Relaxed point defects in Tl3Al13S21 (Cm)

Each is one defect in a periodic cell, named by the atoms that it adds and removes. Nearby atoms may have rearranged, and its site needn't be the most stable one. Unless it was free, the lattice is the bulk crystal's, which may come from another functional.

One S vacancy (Al26S41Tl6, charge +2), loosely relaxed in r2SCAN:
73
Lattice="-2.2147 0 9.0484 -12.6884 -7.5086 -0.0101 12.6884 -7.5086 0.0101" pbc="T T T"
S -2.642 -9.903 0.03
S -2.636 -5.115 0.029
Tl 12.407 -7.496 0.356
Al -2.526 -3.117 1.449
Al -2.53 -11.891 1.459
Al -9.143 -9.279 2.035
Al -9.142 -5.738 2.032
Al -6.123 -11.224 2.081
Al 0.424 -11.147 2.142
Al 0.421 -3.865 2.141
Al -6.125 -3.797 2.075
Tl -4.382 -7.506 2.167
S -10.392 -7.508 2.528
S -0.884 -12.862 2.57
S -0.882 -2.144 2.563
S -7.052 -9.31 2.736
S 5.891 -9.302 2.682
S -7.05 -5.712 2.734
S 5.897 -5.722 2.683
S 2.563 -11.328 2.818
S -0.437 -9.226 2.836
S -0.44 -5.784 2.837
S 2.559 -3.688 2.818
S -3.997 -10.872 2.89
S -3.994 -4.137 2.879
Tl 2.563 -7.506 2.954
Al 5.565 -9.418 4.844
Al 5.564 -5.608 4.843
Al -0.688 -9.421 5.006
Al -0.686 -5.595 5.008
Al -3.89 -11.459 5.079
Al 2.593 -11.242 5.119
Al 2.595 -3.78 5.121
Al -3.89 -3.556 5.07
Tl -11.99 -7.513 5.204
Tl -6.831 -7.518 5.414
S -2.801 -13.243 5.744
S 3.525 -9.327 5.68
Al 8.666 -7.509 5.652
S 3.521 -5.699 5.676
S -2.8 -1.774 5.731
S -6.057 -11.273 5.78
S -2.871 -9.513 5.823
S -9.362 -9.312 5.799
S 0.243 -7.509 5.84
S 6.467 -7.512 5.849
S -9.365 -5.71 5.796
S -2.869 -5.497 5.824
S -6.053 -3.756 5.775
S 0.391 -11.232 5.862
S 0.394 -3.787 5.864
Al -6.143 -11.494 8.027
Al -9.246 -9.314 8.022
Al -9.246 -5.709 8.019
Al -6.14 -3.531 8.022
Al 0.495 -11.037 8.144
Al -2.866 -9.508 8.099
Al 0.247 -7.508 8.118
Al -2.86 -5.509 8.099
Al 0.5 -3.978 8.146
S -8.076 -7.511 8.577
Tl 4.148 -7.519 8.679
S -8.261 -11.203 8.806
S -11.409 -9.44 8.772
S -1.981 -7.51 8.797
S -11.408 -5.574 8.769
S -8.259 -3.82 8.8
S -1.65 -3.774 8.849
S -1.653 -11.238 8.852
S 1.362 -9.208 8.961
S 7.172 -9.194 9.02
S 1.366 -5.809 8.96
S 7.165 -5.824 9.04

One S vacancy (Al26S41Tl6, charge -2), loosely relaxed in r2SCAN:
73
Lattice="-2.2147 0 9.0484 -12.6884 -7.5086 -0.0101 12.6884 -7.5086 0.0101" pbc="T T T"
Tl -3.226 -7.199 1.757
Al -2.827 -13.112 1.978
Al 0.295 -11.322 2.113
Al -6.107 -11.229 2.059
Al -9.091 -9.364 2.122
Al 0.196 -3.832 2.125
Al -2.867 -1.955 2.119
Al -9.05 -5.733 2.158
Al -6.045 -3.801 2.219
S -0.718 -13.201 2.638
S -10.242 -7.539 2.61
S 5.659 -5.631 2.649
S 5.669 -9.379 2.665
S 8.772 -7.489 2.736
S -0.714 -1.877 2.655
S -3.902 -11.219 2.771
S -6.999 -9.362 2.803
S -0.492 -9.373 2.83
S 2.384 -3.686 2.844
S 2.456 -11.403 2.873
Tl 2.365 -7.399 2.93
S -6.963 -5.708 2.863
S -3.892 -3.775 3.037
S -0.63 -5.687 3.05
Al 5.508 -9.286 4.871
Al 5.538 -5.565 4.855
Al -3.888 -11.402 5.047
Al -0.655 -9.459 5.023
Tl -12.266 -7.591 4.995
Al 8.746 -7.378 5.019
Al 2.587 -11.211 5.177
Al 2.509 -3.776 5.157
Al -0.911 -5.684 5.354
Al -3.86 -3.471 5.445
S -2.843 -9.466 5.728
S 3.441 -9.238 5.662
S 6.559 -7.422 5.73
S 3.499 -5.672 5.689
S -2.833 -13.144 5.79
S -6.048 -11.257 5.777
S -9.375 -9.337 5.834
S 0.374 -7.605 5.799
S -6.144 -3.544 5.803
S -2.775 -1.535 5.809
S 0.378 -11.28 5.924
Tl -6.671 -7.451 5.853
S -9.306 -5.63 5.902
S 0.352 -3.792 5.938
Al -2.873 -5.193 7.093
Al -9.275 -9.356 8.045
Al -5.993 -11.331 8.099
Al -2.875 -9.407 8.052
Al 0.192 -7.583 8.092
Al -9.231 -5.685 8.115
Al -5.957 -3.791 8.072
Al 0.386 -11.058 8.222
S -4.858 -5.723 8.218
Al 0.338 -4.028 8.208
S -5.005 -9.42 8.612
S -8.197 -7.545 8.72
S -1.961 -7.504 8.701
S -1.804 -11.29 8.83
S -8.186 -11.229 8.797
S 7.407 -5.763 8.844
S -1.832 -3.815 8.823
Tl -2.473 -0.437 8.793
S 1.302 -5.856 8.937
S -11.383 -5.521 8.887
S -8.091 -3.89 8.937
S 1.283 -2.047 8.877
S -5.264 -1.872 8.949
S 1.338 -9.259 8.985
Tl 4.269 -7.567 9.041

One S vacancy (Al26S41Tl6, charge +1, atomic moments summing to 0.4 μB), loosely relaxed in r2SCAN:
73
Lattice="-2.2147 0 9.0484 -12.6884 -7.5086 -0.0101 12.6884 -7.5086 0.0101" pbc="T T T"
S -2.639 -9.889 0.019
S -2.634 -5.126 0.016
Tl 12.294 -7.499 0.146
Al -2.544 -11.88 1.468
Al -2.539 -3.137 1.461
Al -9.151 -9.276 2.027
Al -9.152 -5.741 2.027
Al -6.13 -11.233 2.081
Al 0.414 -11.137 2.132
Al 0.416 -3.876 2.134
Al -6.13 -3.786 2.077
Tl -4.401 -7.507 2.15
S -10.379 -7.51 2.545
S -0.891 -12.842 2.56
S -0.887 -2.167 2.554
S -7.055 -9.309 2.716
S 5.856 -9.303 2.678
S -7.055 -5.71 2.714
S 5.861 -5.718 2.679
S 2.554 -11.328 2.806
S -0.426 -9.21 2.834
S -0.425 -5.802 2.835
S 2.557 -3.69 2.806
S -4.012 -10.875 2.889
S -4.009 -4.137 2.885
Tl 2.634 -7.511 2.987
Al 5.613 -9.365 4.864
Al 5.613 -5.658 4.864
Al -0.694 -9.415 5.001
Al -0.692 -5.6 5.002
Al -3.852 -11.5 5.085
Al 2.603 -11.23 5.107
Tl -12.156 -7.524 5.134
Al 2.606 -3.792 5.108
Al -3.851 -3.516 5.081
Tl -6.882 -7.502 5.375
S -2.748 -13.24 5.702
S 3.545 -9.326 5.672
S 3.543 -5.698 5.669
S -2.747 -1.777 5.702
S -6.036 -11.283 5.769
S 0.398 -11.22 5.847
S -2.878 -9.498 5.805
S -9.388 -9.312 5.787
S 0.252 -7.508 5.834
S -9.395 -5.712 5.788
S -2.875 -5.515 5.805
S 0.401 -3.797 5.848
S -6.034 -3.74 5.766
S 6.502 -7.511 5.88
Al 8.758 -7.51 6.404
Al -6.14 -11.476 8.013
Al -9.257 -9.317 8.007
Al -9.259 -5.702 8.007
Al -6.141 -3.543 8.009
Al 0.49 -11.035 8.129
Al -2.862 -9.501 8.078
Al 0.256 -7.508 8.111
Al -2.856 -5.515 8.077
Al 0.494 -3.983 8.129
S -8.092 -7.509 8.562
Tl 4.205 -7.517 8.692
S -8.26 -11.195 8.798
S -1.653 -11.226 8.843
S -11.417 -9.446 8.762
S -1.973 -7.509 8.794
S -11.418 -5.57 8.763
S -8.26 -3.823 8.795
S -1.65 -3.789 8.843
S 1.37 -9.211 8.944
S 1.375 -5.807 8.943
S 7.148 -9.213 9.033
S 7.145 -5.806 9.041

One S vacancy (Al26S41Tl6, charge -1, atomic moments summing to 0.4 μB), loosely relaxed in r2SCAN:
73
Lattice="-2.2147 0 9.0484 -12.6884 -7.5086 -0.0101 12.6884 -7.5086 0.0101" pbc="T T T"
Tl -3.275 -7.262 1.753
Al -2.826 -13.127 1.995
Al -6.112 -11.255 2.086
Al 0.282 -11.291 2.095
Al -9.093 -9.356 2.138
Al -9.069 -5.728 2.144
Al 0.198 -3.801 2.14
Al -2.86 -1.966 2.11
Al -6.069 -3.815 2.203
S -0.703 -13.187 2.622
S -10.262 -7.535 2.608
S 5.674 -9.387 2.666
S 5.649 -5.662 2.667
S -0.713 -1.851 2.653
S -3.903 -11.249 2.796
S -7.005 -9.386 2.83
S -0.496 -9.33 2.788
S 8.801 -7.52 2.771
S 2.445 -11.39 2.861
S -6.983 -5.714 2.857
S 2.385 -3.691 2.858
Tl 2.466 -7.409 3.01
S -0.699 -5.644 3.022
S -3.889 -3.817 3.007
Al 5.549 -9.326 4.873
Al 5.559 -5.607 4.875
Al -0.668 -9.427 4.977
Tl -12.188 -7.518 5.017
Al -3.872 -11.467 5.067
Al 8.776 -7.45 5.055
Al 2.588 -11.214 5.162
Al 2.535 -3.788 5.167
Al -0.907 -5.568 5.282
Al -3.83 -3.553 5.354
S -2.855 -9.482 5.686
S 3.483 -9.266 5.681
S 3.509 -5.692 5.706
S -2.801 -13.209 5.821
S -6.029 -11.301 5.795
Tl -6.716 -7.507 5.781
S 0.305 -7.524 5.757
S 6.583 -7.47 5.753
S -6.081 -3.607 5.812
S 0.375 -11.227 5.897
S -9.373 -9.341 5.851
S -9.332 -5.649 5.881
S 0.355 -3.755 5.933
S -2.783 -1.658 5.855
Al -2.802 -5.407 7.332
Al -2.92 -9.37 7.987
Al 0.223 -7.517 8.049
Al -5.99 -11.342 8.116
Al -9.275 -9.369 8.067
Al -9.259 -5.674 8.097
Al -5.978 -3.764 8.099
Al 0.388 -11.022 8.195
S -4.889 -5.704 8.234
Al 0.355 -3.988 8.211
S -5.031 -9.391 8.587
S -1.996 -7.399 8.579
S -8.226 -7.531 8.715
S -8.177 -11.235 8.821
S -1.806 -11.193 8.809
S -1.827 -3.832 8.831
Tl -2.469 -0.35 8.844
S -11.42 -9.523 8.876
S 1.314 -5.816 8.934
S 7.399 -5.78 8.861
S -11.414 -5.498 8.873
S -8.113 -3.876 8.922
S -5.289 -1.846 8.948
S 1.299 -9.203 8.974
Tl 4.289 -7.535 9.039

One S vacancy (Al26S41Tl6, charge -3, atomic moments summing to 0.3 μB), relaxed in r2SCAN:
73
Lattice="-2.2147 0 9.0484 -12.6884 -7.5086 -0.0101 12.6884 -7.5086 0.0101" pbc="T T T"
Al -2.833 -13.112 1.979
Al 0.29 -11.327 2.125
Al -6.105 -11.217 2.052
Al -9.073 -9.351 2.091
Tl -3.009 -7.077 2.09
Al 0.261 -3.772 2.101
Al -2.863 -1.942 2.107
Al -9.042 -5.716 2.158
Al -6.02 -3.804 2.192
S -10.229 -7.528 2.589
S 5.646 -5.614 2.646
S -0.733 -13.197 2.663
S 5.673 -9.396 2.656
S 8.758 -7.486 2.727
S -0.721 -1.853 2.676
S -3.908 -11.228 2.788
S -0.518 -9.387 2.842
S -6.982 -9.345 2.783
Tl 2.271 -7.292 2.838
S 2.428 -3.653 2.848
S 2.452 -11.394 2.879
S -6.955 -5.694 2.858
S -0.456 -5.674 2.969
S -3.868 -3.775 3.005
Al 5.51 -9.313 4.864
Al 5.512 -5.57 4.854
Al -0.676 -9.456 5.039
Tl -12.278 -7.682 5.015
Al 8.735 -7.391 5.013
Al -3.898 -11.415 5.066
Al 2.58 -11.213 5.185
Al 2.454 -3.779 5.158
Al -1.119 -5.805 5.283
Al -3.793 -3.524 5.431
S 3.453 -9.254 5.676
S 6.546 -7.431 5.714
S 3.475 -5.671 5.686
S -2.851 -13.163 5.801
S -6.062 -11.272 5.78
S -2.857 -9.498 5.767
S -9.377 -9.354 5.819
S 0.345 -7.611 5.795
S -6.099 -3.553 5.787
S -2.774 -1.54 5.785
S 0.37 -11.285 5.929
S -9.301 -5.636 5.887
S 0.28 -3.849 5.863
Tl -6.542 -7.385 5.968
Al -2.826 -5.197 7.128
Al -9.286 -9.349 8.025
Al -5.999 -11.324 8.106
Al -2.901 -9.438 8.088
Al 0.146 -7.566 8.066
Al -9.218 -5.693 8.099
Al 0.255 -4.044 8.118
Al -5.915 -3.794 8.059
Al 0.385 -11.053 8.223
S -4.818 -5.712 8.247
S -5.028 -9.424 8.651
S -8.196 -7.549 8.727
S -1.801 -11.318 8.845
S -8.195 -11.227 8.789
S -1.973 -7.565 8.767
S 7.398 -5.76 8.846
S -1.847 -3.682 8.849
S 1.283 -2.073 8.847
Tl -2.433 -0.494 8.767
S 1.241 -5.837 8.927
S -11.364 -5.507 8.887
S -8.068 -3.898 8.913
S -5.255 -1.86 8.938
S 1.325 -9.242 8.959
Tl 4.198 -7.542 9.033

One Al vacancy (Al25S42Tl6, charge -3), loosely relaxed in r2SCAN:
73
Lattice="-2.2147 0 9.0484 -12.6884 -7.5086 -0.0101 12.6884 -7.5086 0.0101" pbc="T T T"
Tl 0.201 -14.525 0.367
Al -2.772 -13.163 2.012
Al -2.839 -1.894 1.997
Al -6.117 -11.245 2.113
Al -9.077 -9.286 2.131
Al -6.079 -3.82 2.11
Al 0.278 -3.699 2.121
Al -9.065 -5.57 2.2
Tl -3.092 -7.933 2.264
S -0.722 -13.137 2.612
S -10.2 -7.46 2.629
S -0.715 -1.804 2.621
S 5.682 -9.411 2.672
Tl 2.315 -8.287 2.674
S 8.742 -7.535 2.747
S 5.631 -5.645 2.665
S -3.921 -11.278 2.808
S -6.993 -9.357 2.834
S -0.613 -9.271 2.784
S -6.933 -5.713 2.809
S -0.553 -5.628 2.796
S -3.872 -3.784 2.827
S 2.4 -11.375 2.897
S 2.442 -3.631 2.85
Al -0.715 -9.448 4.896
Al 5.542 -9.406 4.878
Tl -12.627 -7.1 4.864
Al 5.535 -5.638 4.87
Al 8.749 -7.519 5.039
Al -0.666 -5.576 4.978
Al -3.873 -11.482 5.075
Al 2.602 -11.257 5.089
Al -3.86 -3.512 5.087
Al 2.592 -3.776 5.156
S -2.895 -9.491 5.684
S 6.56 -7.52 5.73
S 3.509 -5.685 5.734
S -2.844 -5.49 5.732
S -2.861 -13.27 5.83
S -6.031 -11.347 5.806
S 3.533 -9.349 5.758
S 0.237 -7.503 5.761
Tl -6.785 -7.441 5.755
S -6.013 -3.707 5.802
S -2.816 -1.747 5.817
S 0.392 -11.195 5.862
S -9.351 -9.334 5.859
S -9.358 -5.694 5.881
S 0.37 -3.773 5.883
Al -2.915 -9.514 7.995
Al 0.27 -7.491 8.029
Al -2.96 -5.594 8.022
Al -6.008 -11.321 8.136
Al 0.275 -11.004 8.142
Al -9.282 -9.329 8.065
Al -9.304 -5.674 8.082
Al -5.998 -3.723 8.133
Al 0.372 -3.977 8.174
S -5.052 -9.356 8.548
S -5.05 -5.663 8.637
S -8.25 -7.506 8.736
S -1.944 -7.515 8.682
S -8.195 -11.191 8.846
S -1.811 -11.211 8.785
S -8.17 -3.819 8.843
S -1.814 -3.794 8.827
S 1.276 -12.93 8.911
S -11.439 -9.506 8.857
S 7.406 -9.288 8.858
S 1.347 -9.207 8.864
S 1.323 -5.783 8.919
S 7.329 -5.772 8.87
Tl 4.456 -7.532 9.006

One Al vacancy (Al25S42Tl6, charge -2, atomic moments summing to 0.6 μB), relaxed in r2SCAN:
73
Lattice="-2.2147 0 9.0484 -12.6884 -7.5086 -0.0101 12.6884 -7.5086 0.0101" pbc="T T T"
Tl 0.14 -14.306 0.319
Al -2.837 -13.009 2.046
Al -2.817 -1.853 1.997
Al -6.208 -11.255 2.091
Al -9.145 -9.302 2.117
Al -6.061 -3.813 2.122
Al 0.249 -3.717 2.111
Tl -3.177 -7.964 2.163
Al -9.007 -5.598 2.211
S -10.225 -7.44 2.612
S -0.696 -1.789 2.626
S -0.774 -12.703 2.707
S 5.724 -9.38 2.685
Tl 2.552 -8.356 2.667
S 5.601 -5.676 2.657
S -4.028 -11.203 2.83
S -0.675 -9.706 2.773
S -7.061 -9.362 2.812
S 8.834 -7.456 2.779
S -6.871 -5.738 2.805
S -0.592 -5.663 2.777
S -3.857 -3.731 2.83
S 2.412 -3.664 2.83
S 2.483 -11.38 2.904
Al -0.737 -9.564 4.932
Al 5.586 -9.393 4.898
Tl -12.449 -7.031 4.874
Al 5.511 -5.648 4.864
Al -0.709 -5.612 4.958
Al -3.915 -11.471 5.098
Al 2.666 -11.263 5.104
Al 8.782 -7.493 5.074
Al 2.55 -3.809 5.139
Al -3.845 -3.483 5.097
S -2.916 -9.485 5.684
S 0.206 -7.575 5.688
S 6.584 -7.498 5.738
S 3.484 -5.713 5.719
S -2.875 -5.492 5.728
S -6.077 -11.332 5.801
S -9.409 -9.359 5.843
S 3.566 -9.342 5.762
Tl -6.79 -7.509 5.772
S -5.993 -3.694 5.821
S -2.794 -1.727 5.843
S -2.855 -13.226 5.856
S 0.452 -11.235 5.899
S -9.317 -5.7 5.907
S 0.332 -3.816 5.866
Al -2.906 -9.514 7.988
Al 0.264 -7.516 7.981
Al -2.966 -5.614 8.021
Al -6.046 -11.311 8.123
Al -9.315 -9.332 8.051
Al -9.266 -5.709 8.112
Al 0.337 -11.018 8.174
Al 0.328 -3.995 8.161
Al -5.996 -3.719 8.151
S -5.046 -9.369 8.547
S -5.057 -5.671 8.642
S -1.938 -7.536 8.688
S -8.236 -11.206 8.827
S -1.766 -11.196 8.78
S 1.39 -9.198 8.839
S -8.224 -7.551 8.757
S -1.852 -3.797 8.823
S 7.392 -9.269 8.865
S 1.305 -5.802 8.87
S 7.363 -5.725 8.908
S -11.385 -5.448 8.914
S -8.171 -3.831 8.857
S 1.218 -2.018 8.854
Tl 4.484 -7.51 8.962

One Tl vacancy (Al26S42Tl5, charge -1), relaxed in r2SCAN:
73
Lattice="-2.2147 0 9.0484 -12.6884 -7.5086 -0.0101 12.6884 -7.5086 0.0101" pbc="T T T"
Tl 12.637 -7.505 0.087
Al -2.847 -13.1 2.018
Al -2.848 -1.913 2.017
Al 0.271 -11.265 2.119
Al -6.102 -11.217 2.091
Al -9.067 -9.321 2.106
Al -9.066 -5.691 2.104
Al -6.1 -3.794 2.09
Al 0.27 -3.747 2.119
S -10.273 -7.506 2.543
S -0.709 -13.179 2.635
S -0.71 -1.833 2.634
S 5.675 -9.371 2.659
S 5.676 -5.641 2.66
S 2.439 -11.366 2.837
S -3.897 -11.236 2.831
S -6.995 -9.341 2.816
S -0.527 -9.325 2.788
S 8.813 -7.507 2.778
S -6.994 -5.671 2.816
S -0.527 -5.689 2.786
S -3.894 -3.78 2.831
S 2.439 -3.647 2.837
Tl 2.599 -7.499 2.932
Al 5.574 -9.381 4.868
Al 5.575 -5.631 4.869
Al -0.715 -9.439 4.958
Tl -12.103 -7.512 5.045
Al -0.716 -5.574 4.957
Al -3.869 -11.503 5.095
Al 2.583 -11.22 5.139
Al 8.802 -7.506 5.074
Al 2.582 -3.793 5.14
Al -3.868 -3.511 5.095
S -2.87 -9.519 5.74
S 3.512 -9.297 5.677
S 6.595 -7.505 5.74
S 3.511 -5.716 5.676
S -2.869 -5.495 5.74
S -2.791 -13.255 5.836
S -6.026 -11.33 5.807
S -9.355 -9.344 5.836
S 0.23 -7.506 5.753
S -9.354 -5.67 5.835
S -6.026 -3.684 5.801
S -2.792 -1.758 5.834
S 0.369 -11.211 5.882
Tl -6.63 -7.5 5.88
S 0.37 -3.804 5.882
Al -2.996 -9.424 8.032
Al 0.248 -7.505 8.04
Al -2.997 -5.592 8.031
Al -5.991 -11.297 8.135
Al -9.272 -9.343 8.057
Al -9.271 -5.669 8.055
Al -5.991 -3.717 8.13
Al 0.368 -11.016 8.174
Al 0.366 -3.997 8.174
S -5.073 -9.362 8.663
S -8.25 -7.506 8.71
S -1.947 -7.507 8.722
S -5.078 -5.656 8.653
S -8.19 -11.221 8.821
S -1.814 -11.212 8.832
S -11.437 -9.522 8.834
S -11.434 -5.49 8.833
S -8.187 -3.795 8.82
S -1.817 -3.801 8.833
S 7.405 -9.272 8.879
S 1.321 -9.206 8.918
S 1.325 -5.805 8.918
S 7.403 -5.745 8.88
Tl 4.464 -7.507 9.002

One interstitial S atom (Al26S43Tl6, charge -2), loosely relaxed in r2SCAN:
75
Lattice="-2.2147 0 9.0484 -12.6884 -7.5086 -0.0101 12.6884 -7.5086 0.0101" pbc="T T T"
S -2.442 -10.188 0.285
S -2.445 -4.839 0.282
Tl -3.537 -7.51 1.42
Al 0.23 -11.214 1.933
Al 0.231 -3.806 1.934
Al -2.885 -13.114 1.983
Al -9.094 -9.348 2.04
Al -9.093 -5.672 2.041
Al -2.886 -1.906 1.985
Al -6.122 -11.263 2.085
Al -6.12 -3.759 2.085
S -0.74 -13.123 2.534
S -10.24 -7.51 2.511
S -0.74 -1.897 2.536
S -7.004 -9.357 2.736
S 5.64 -9.372 2.692
S -7.001 -5.665 2.737
S 5.64 -5.651 2.692
S 2.413 -11.371 2.774
S -0.397 -9.276 2.837
S 8.826 -7.51 2.846
S -0.398 -5.743 2.838
S 2.412 -3.647 2.778
S -3.967 -11.316 2.908
Tl 2.528 -7.508 2.905
S -3.964 -3.708 2.908
Al 5.58 -9.4 4.9
Tl -12.136 -7.513 4.904
Al 5.578 -5.622 4.899
Al -0.683 -9.457 4.992
Al -0.683 -5.562 4.993
Al 2.566 -11.219 5.065
Al 8.811 -7.51 5.104
Al 2.565 -3.801 5.068
Al -3.842 -11.521 5.169
Al -3.842 -3.499 5.17
Tl -6.826 -7.508 5.338
S -2.842 -9.551 5.692
S 3.517 -9.324 5.672
S 6.597 -7.51 5.75
S 3.514 -5.698 5.672
S -2.841 -5.468 5.694
S -9.362 -9.367 5.793
S 0.237 -7.509 5.794
S -9.362 -5.653 5.793
S -2.783 -13.281 5.912
S -6.007 -11.308 5.88
S 0.401 -11.238 5.865
S 0.4 -3.784 5.867
S -6.006 -3.714 5.881
S -2.786 -1.739 5.915
S -4.758 -7.513 7.565
Al -9.254 -9.354 8.007
Al -3.211 -9.136 7.979
Al -3.216 -5.891 7.979
Al -9.253 -5.666 8.007
Al 0.335 -7.509 8.079
Al -5.993 -11.466 8.188
Al 0.419 -10.997 8.161
Al 0.415 -4.021 8.164
Al -5.993 -3.558 8.189
S -1.729 -11.097 8.72
S -8.238 -7.51 8.65
S -1.733 -3.919 8.721
S -8.186 -11.208 8.82
S -11.402 -9.513 8.778
S -1.797 -7.51 8.833
S -11.4 -5.503 8.78
S -8.185 -3.813 8.82
S 1.469 -9.22 8.87
S 7.152 -9.045 8.901
Tl 10.181 -7.514 8.945
S 7.148 -5.979 8.901
S 1.469 -5.798 8.87
Tl 4.348 -7.516 9.039

One interstitial S atom (Al26S43Tl6, charge -1, atomic moments summing to 0.6 μB), relaxed in r2SCAN:
75
Lattice="-2.2147 0 9.0484 -12.6884 -7.5086 -0.0101 12.6884 -7.5086 0.0101" pbc="T T T"
S -2.66 -5.297 0.115
S -2.578 -10.005 0.261
Tl -3.97 -7.722 1.828
Al -2.855 -13.117 1.991
Al 0.235 -11.199 1.989
Al -9.068 -9.312 2.046
Al 0.308 -3.771 1.996
Al -2.825 -1.898 2.005
Al -6.116 -11.307 2.094
Al -9.087 -5.657 2.06
Al -6.081 -3.74 2.075
S -0.715 -13.127 2.555
S -10.211 -7.494 2.57
S -0.681 -1.865 2.563
S -6.957 -9.363 2.71
S 5.662 -9.371 2.7
S -6.967 -5.658 2.696
S 5.636 -5.681 2.71
S 2.418 -11.342 2.794
S -0.464 -9.264 2.839
S 8.839 -7.519 2.818
S -0.395 -5.718 2.787
S 2.473 -3.644 2.782
S -3.955 -11.322 2.913
Tl 2.522 -7.534 2.908
S -3.901 -3.732 2.86
Al 5.591 -9.411 4.908
Tl -12.189 -7.514 4.944
Al 5.578 -5.643 4.919
Al -0.622 -5.538 4.945
Al -0.707 -9.43 4.999
Al 2.549 -11.193 5.093
Al 8.82 -7.504 5.09
Al 2.598 -3.809 5.086
Al -3.81 -3.482 5.126
Al -3.859 -11.518 5.181
Tl -6.955 -7.478 5.283
S -2.878 -9.526 5.723
S 3.532 -9.313 5.695
S 3.511 -5.721 5.687
S -2.763 -5.425 5.65
S -9.351 -9.372 5.8
S 0.233 -7.495 5.789
S 6.614 -7.524 5.76
S -9.406 -5.642 5.802
S -5.971 -3.735 5.849
S -2.774 -13.272 5.897
S -6.017 -11.315 5.89
S 0.369 -11.209 5.874
S 0.42 -3.761 5.852
S -2.755 -1.726 5.876
S -4.672 -7.398 7.31
Al -3.049 -5.821 7.924
Al -9.258 -9.373 8.012
Al -3.201 -9.115 8.017
Al -9.278 -5.655 8.015
Al 0.335 -7.502 8.074
Al 0.387 -3.998 8.145
Al -6.009 -11.458 8.198
Al 0.383 -10.985 8.17
Al -5.999 -3.657 8.16
S -8.2 -7.51 8.594
S -1.789 -3.9 8.741
S -8.205 -11.244 8.827
S -1.775 -11.053 8.762
S -11.418 -9.497 8.788
S -11.427 -5.492 8.803
S -8.186 -3.796 8.803
S 1.442 -9.213 8.887
S 7.343 -9.2 8.88
S -1.8 -7.494 8.856
Tl 10.233 -7.433 8.917
S 7.217 -5.963 8.899
S 1.419 -5.774 8.887
Tl 4.347 -7.545 8.998

One interstitial Al atom (Al27S42Tl6, charge +3), loosely relaxed in r2SCAN:
75
Lattice="-2.2147 0 9.0484 -12.6884 -7.5086 -0.0101 12.6884 -7.5086 0.0101" pbc="T T T"
Al -9.134 -9.392 1.94
Al -9.128 -5.623 1.94
Al -2.901 -13.108 2.012
Al -2.897 -1.906 2.012
Al 0.225 -11.299 2.058
Al 0.221 -3.717 2.059
Al -6.097 -11.166 2.187
Tl -3.206 -7.512 2.197
Al -6.092 -3.851 2.189
S -0.754 -13.198 2.585
S -0.751 -1.815 2.587
S 2.426 -11.355 2.743
S 5.627 -9.47 2.701
S 8.71 -7.508 2.734
S 5.626 -5.547 2.701
S 2.421 -3.659 2.743
S -3.899 -11.169 2.83
S -0.495 -9.322 2.772
S -10.119 -7.506 2.783
S -0.495 -5.695 2.773
S -3.892 -3.845 2.83
S -7.121 -9.196 2.859
Tl 2.645 -7.5 2.907
S -7.114 -5.822 2.859
Al -8.431 -7.51 4.354
Al 5.549 -9.421 4.911
Al 5.547 -5.595 4.91
Al 2.583 -11.26 5.031
Al -0.639 -9.452 4.96
Al 8.683 -7.507 5.012
Al -0.639 -5.565 4.961
Al 2.578 -3.755 5.031
Al -3.869 -11.472 5.099
Tl -12.822 -7.505 5.055
Al -3.865 -3.539 5.1
S -2.818 -9.507 5.718
S 3.499 -9.408 5.737
S 0.301 -7.509 5.738
S 3.495 -5.608 5.734
S -2.818 -5.506 5.718
S -2.851 -13.283 5.798
S -6.029 -11.268 5.812
S 0.396 -11.299 5.828
S -9.248 -9.267 5.781
S 6.525 -7.507 5.751
S -9.237 -5.747 5.781
S -6.024 -3.745 5.813
S 0.394 -3.72 5.83
S -2.851 -1.728 5.801
Tl -6.085 -7.511 6.571
Al -2.878 -9.422 8.002
Al 0.316 -7.507 8.029
Al -2.879 -5.597 8.002
Al -6.034 -11.29 8.125
Al 0.373 -11.022 8.117
Al -9.225 -9.276 8.066
Al -9.22 -5.739 8.066
Al 0.369 -3.994 8.119
Al -6.03 -3.729 8.126
S -5 -9.354 8.641
S -5.001 -5.669 8.637
S -11.437 -9.446 8.72
S -1.887 -7.509 8.737
Tl 9.991 -7.502 8.706
S -11.43 -5.567 8.721
S -1.813 -11.266 8.78
S -8.137 -7.509 8.785
S -1.819 -3.751 8.781
S -8.215 -11.125 8.892
S 7.331 -9.289 8.872
S 1.342 -9.242 8.91
S 1.344 -5.772 8.909
S 7.328 -5.729 8.872
S -8.209 -3.895 8.895
Tl 4.356 -7.518 8.967
